Relaxed surfaces of SbInO2 (P63/mmc)

Miller indices refer to the conventional cell with roughly a = 3.3 Å, c = 13.7 Å. A slab's termination, or an adsorbate's site, needn't be the most stable one. Unless it was free, the lattice is the bulk crystal's, which may come from another functional.

A (10-10) slab (6 In, 12 O and 6 Sb atoms), relaxed in RPBE:
24
Lattice="3.3765 0 0 0 13.7482 0 0 0 22.1378" pbc="T T F"
O 0 8.026 7.29
Sb 0 10.311 7.311
O 0 12.597 7.29
In 1.688 7.052 8.185
In 1.688 13.57 8.185
O 0 1.086 9.057
Sb 0 3.437 9.135
O 0 5.788 9.057
O 1.688 8.034 10.182
Sb 1.688 10.311 10.178
O 1.688 12.588 10.182
In 0 0 11.069
In 0 6.874 11.069
O 1.688 1.16 11.956
Sb 1.688 3.437 11.96
O 1.688 5.714 11.956
Sb 0 10.311 13.002
O 0 7.96 13.081
O 0 12.662 13.081
In 1.688 0.178 13.953
In 1.688 6.696 13.953
O 0 1.151 14.848
Sb 0 3.437 14.827
O 0 5.723 14.848

A (10-10) slab with Cl added as an adsorbate (1 Cl, 12 In, 24 O and 12 Sb atoms), relaxed in RPBE with the first 26 atoms held:
49
Lattice="6.7531 0 0 0 13.7482 0 0 0 22.1378" pbc="T T F"
O 0 8.026 6.04
O 3.377 8.026 6.04
O 0 12.597 6.04
O 3.377 12.597 6.04
Sb 0 10.311 6.061
Sb 3.377 10.311 6.061
In 1.688 7.052 6.935
In 5.065 7.052 6.935
In 1.688 13.57 6.935
In 5.065 13.57 6.935
O 0 1.086 7.807
O 3.377 1.086 7.807
O 0 5.788 7.807
O 3.377 5.788 7.807
Sb 0 3.437 7.885
Sb 3.377 3.437 7.885
O 1.688 8.034 8.932
O 5.065 8.034 8.932
Sb 1.688 10.311 8.928
Sb 5.065 10.311 8.928
O 1.688 12.588 8.932
O 5.065 12.588 8.932
In 0 0 9.819
In 3.377 0 9.819
In 0 6.874 9.819
In 3.377 6.874 9.819
Sb 5.064 3.445 10.494
O 5.065 1.178 10.634
O 5.065 5.681 10.634
O 1.689 5.699 10.713
O 1.689 1.063 10.826
Sb 1.693 3.354 10.954
O 3.438 7.921 11.829
O 6.698 7.922 11.83
Sb 3.578 10.424 11.835
Sb 6.563 10.423 11.829
O 3.508 12.628 11.786
O 6.631 12.627 11.787
In 5.068 0.293 12.679
In 5.068 6.601 12.687
In 1.692 6.744 12.677
In 1.692 13.686 12.909
O 0.039 1.188 13.531
O 3.345 1.187 13.535
O 0.05 5.688 13.578
O 3.333 5.689 13.581
Sb 0.174 3.415 13.705
Sb 3.21 3.415 13.702
Cl 1.695 11.835 14.566

A (10-10) slab (12 In, 24 O and 12 Sb atoms), relaxed in RPBE with the first 26 atoms held:
48
Lattice="6.7531 0 0 0 13.7482 0 0 0 22.1378" pbc="T T F"
O 0 8.026 6.04
O 3.377 8.026 6.04
O 0 12.597 6.04
O 3.377 12.597 6.04
Sb 0 10.311 6.061
Sb 3.377 10.311 6.061
In 1.688 7.052 6.935
In 5.065 7.052 6.935
In 1.688 13.57 6.935
In 5.065 13.57 6.935
O 0 1.086 7.807
O 3.377 1.086 7.807
O 0 5.788 7.807
O 3.377 5.788 7.807
Sb 0 3.437 7.885
Sb 3.377 3.437 7.885
O 1.688 8.034 8.932
O 5.065 8.034 8.932
Sb 1.688 10.311 8.928
Sb 5.065 10.311 8.928
O 1.688 12.588 8.932
O 5.065 12.588 8.932
In 0 0 9.819
In 3.377 0 9.819
In 0 6.874 9.819
In 3.377 6.874 9.819
Sb 5.066 3.436 10.46
O 5.065 1.169 10.657
O 5.066 5.701 10.655
O 1.689 1.126 10.765
O 1.688 5.74 10.763
Sb 1.69 3.44 11.01
O 3.439 7.952 11.852
O 6.69 7.955 11.852
Sb 3.567 10.331 11.863
Sb 6.564 10.326 11.859
O 3.443 12.659 11.854
O 6.688 12.662 11.854
In 1.689 0.104 12.729
In 5.066 0.287 12.712
In 5.065 6.595 12.705
In 1.689 6.779 12.721
O 0.048 1.147 13.626
O 3.33 1.144 13.627
O 0.049 5.726 13.627
O 3.328 5.725 13.629
Sb 0.188 3.45 13.747
Sb 3.197 3.451 13.746
